Relaxed point defects in TlAl3Mo3O11 (P63mc)

Each is one defect in a periodic cell, named by the atoms that it adds and removes. Nearby atoms may have rearranged, and its site needn't be the most stable one. Unless it was free, the lattice is the bulk crystal's, which may come from another functional.

Mo in place of one Tl atom (Al18Mo19O66Tl5, charge +3), loosely relaxed in r2SCAN:
108
Lattice="8.4106 4.8559 0 0 9.7117 0 0 0 13.9953" pbc="T T T"
Mo 1.27 2.475 0.015
Mo 5.607 4.662 0.014
Mo 1.535 7.332 0.001
Mo 4.06 7.312 0.02
Mo 7.137 7.333 0.019
Mo 2.798 9.521 0.012
Mo 8.407 9.515 0.014
Mo 4.348 12.171 0.02
Mo 6.869 12.189 0
O 1.428 4.029 1.221
O 4.185 4.007 1.243
O 5.6 6.44 1.185
O 8.409 6.421 1.209
O 1.367 8.897 1.209
O 4.215 8.862 1.241
O 6.976 8.887 1.223
O 2.807 11.296 1.171
O 8.407 11.302 1.216
O 7.038 13.753 1.211
O 2.76 6.394 1.25
O 5.644 11.25 1.252
Al 0 0.03 2.231
Al 2.804 4.753 2.243
Al 5.591 9.608 2.238
Al 8.409 11.365 3.084
Al 5.631 6.461 3.441
O 0 8.217 3.426
Al 2.777 1.604 3.469
O 2.715 3.384 3.54
O 4.032 5.574 3.481
O 7.15 5.553 3.499
O 5.686 8.242 3.534
O 1.258 10.409 3.502
O 4.378 10.435 3.482
O 1.293 5.364 3.601
Tl 2.775 8.081 3.561
O 7.125 10.21 3.607
Tl 5.63 12.953 3.56
Mo 0.002 3.987 4.621
Al 8.41 14.464 4.696
Al 2.967 4.881 4.819
Al 5.447 9.732 4.814
O 2.811 1.631 5.513
O 0.005 2.168 5.545
O 5.599 6.489 5.512
O 8.409 11.428 5.564
O 1.567 4.175 5.835
O 6.846 9.025 5.839
O 4.235 4.065 5.878
O 7.076 4.114 5.88
O 2.82 6.47 5.86
O 4.176 8.921 5.874
O 1.33 8.972 5.885
O 5.594 11.321 5.858
Mo 1.576 2.363 6.982
Mo 0.001 5.04 6.98
Mo 5.618 5.033 6.955
Mo 1.267 7.228 6.973
Mo 4.324 7.194 6.958
Mo 6.833 7.22 6.986
Mo 2.796 9.888 6.955
Mo 4.089 12.049 6.957
Mo 7.14 12.081 6.972
O -0.001 3.262 7.993
O 5.609 3.258 8.02
O 2.801 8.113 8.017
O 7.085 5.684 8.144
O 1.335 0.83 8.15
O 2.794 3.296 8.161
O 1.459 5.683 8.184
O 4.186 5.653 8.186
O 0 8.155 8.178
O 5.616 8.153 8.164
O 4.229 10.51 8.186
O 6.956 10.537 8.187
Al 0.001 0.006 9.304
Al 2.804 4.873 9.3
Al 5.607 9.729 9.301
O 0 1.459 10.533
O 1.534 4.116 10.53
O 4.069 4.114 10.527
O 7.139 4.125 10.523
O 2.805 6.312 10.538
Tl 0.001 6.468 10.525
Tl 5.603 6.469 10.54
O 1.272 8.979 10.522
O 4.341 8.971 10.529
O 6.875 8.972 10.531
O 5.604 11.169 10.539
Tl 2.809 11.323 10.536
Al 0.001 3.23 10.688
Al 2.805 8.085 10.675
Al 5.608 12.943 10.673
Al 2.801 4.828 11.832
Al 5.607 9.685 11.834
Al 8.408 14.552 11.83
O 2.803 8.058 12.561
O 8.408 8.065 12.567
O 5.605 12.916 12.56
O 2.818 3.228 12.944
O 1.422 5.616 12.941
O 4.172 5.611 12.949
O 7.025 5.623 12.939
O 5.59 8.083 12.946
O 1.383 10.479 12.932
O 6.988 10.474 12.939
O 8.409 12.95 12.925
O 4.241 10.466 12.954

Mo in place of one Tl atom (Al18Mo19O66Tl5, charge +2, atomic moments summing to 0.9 μB), loosely relaxed in r2SCAN:
108
Lattice="8.4106 4.8559 0 0 9.7117 0 0 0 13.9953" pbc="T T T"
Mo 1.269 2.482 0
Mo 5.606 4.665 0.008
Mo 1.538 7.339 0.01
Mo 4.06 7.319 0.012
Mo 7.143 7.342 0.006
Mo 2.8 9.52 0.006
Mo 8.408 9.52 0.014
Mo 4.352 12.179 0.013
Mo 6.874 12.193 0.008
O 5.602 6.444 1.131
O 2.81 11.299 1.117
O 0 1.562 1.197
O 1.433 4.028 1.215
O 4.179 4.017 1.237
O 2.772 6.399 1.249
O 0 6.454 1.232
O 1.372 8.908 1.215
O 4.227 8.873 1.237
O 6.974 8.886 1.219
O 7.036 13.763 1.214
O 5.637 11.257 1.251
Al 0 0.038 2.248
Al 2.795 4.76 2.254
Al 5.609 9.619 2.255
Al 8.408 11.378 3.154
O 0.002 8.249 3.447
O 2.708 3.375 3.534
O 4.025 5.571 3.497
O 7.145 5.576 3.499
Al 5.616 6.458 3.542
O 5.695 8.233 3.533
O 1.264 10.434 3.502
O 4.384 10.434 3.5
O 1.307 5.357 3.581
Tl 2.772 8.088 3.571
O 7.101 10.21 3.581
Al 2.791 11.314 3.562
Tl 5.635 12.96 3.571
Mo 8.407 8.717 4.503
Al 8.409 14.545 4.737
Al 2.923 4.878 4.829
Al 5.484 9.735 4.829
O 5.59 6.478 5.509
O 2.813 11.333 5.513
O 8.408 11.425 5.538
O 8.409 6.859 5.608
O 1.525 4.117 5.805
O 6.883 8.972 5.81
O 4.218 4.066 5.882
O 7.069 4.126 5.886
O 2.81 6.464 5.864
O 4.188 8.923 5.878
O 1.335 8.984 5.893
O 5.598 11.32 5.868
Mo 0 5.052 6.921
Mo 1.566 2.353 6.983
Mo 5.61 5.029 6.96
Mo 1.239 7.238 6.98
Mo 4.315 7.192 6.959
Mo 6.836 7.207 6.984
Mo 2.802 9.886 6.963
Mo 4.089 12.046 6.962
Mo 7.169 12.096 6.979
O 5.6 3.259 8.037
O 2.805 8.116 8.036
O 8.406 8.109 7.982
O 1.337 0.828 8.166
O 2.792 3.299 8.159
O 1.447 5.666 8.165
O 4.18 5.654 8.195
O 7.078 5.68 8.16
O 0 8.165 8.211
O 5.615 8.155 8.158
O 4.231 10.512 8.198
O 6.965 10.522 8.168
Al 0.001 0.012 9.309
Al 2.79 4.876 9.283
Al 5.621 9.733 9.283
O 0 1.466 10.535
O 1.535 4.119 10.525
O 4.068 4.116 10.524
O 7.138 4.132 10.53
O 2.803 6.314 10.532
Tl 0.001 6.467 10.525
Tl 5.601 6.472 10.533
O 1.274 8.987 10.531
O 4.344 8.973 10.524
O 6.875 8.974 10.526
O 5.608 11.17 10.533
Tl 2.813 11.327 10.533
Al 0.001 3.236 10.675
Al 2.805 8.088 10.66
Al 5.608 12.944 10.659
Al 2.803 4.834 11.822
Al -0.001 9.697 11.83
Al 5.608 9.69 11.822
O 0 3.223 12.557
O 2.8 8.058 12.555
O 5.614 12.916 12.556
O 2.82 3.238 12.934
O 1.428 5.622 12.947
O 4.172 5.616 12.938
O 7.031 5.625 12.934
O 0.001 8.1 12.933
O 5.593 8.092 12.936
O 1.383 10.481 12.926
O 4.244 10.469 12.944
O 6.987 10.479 12.942
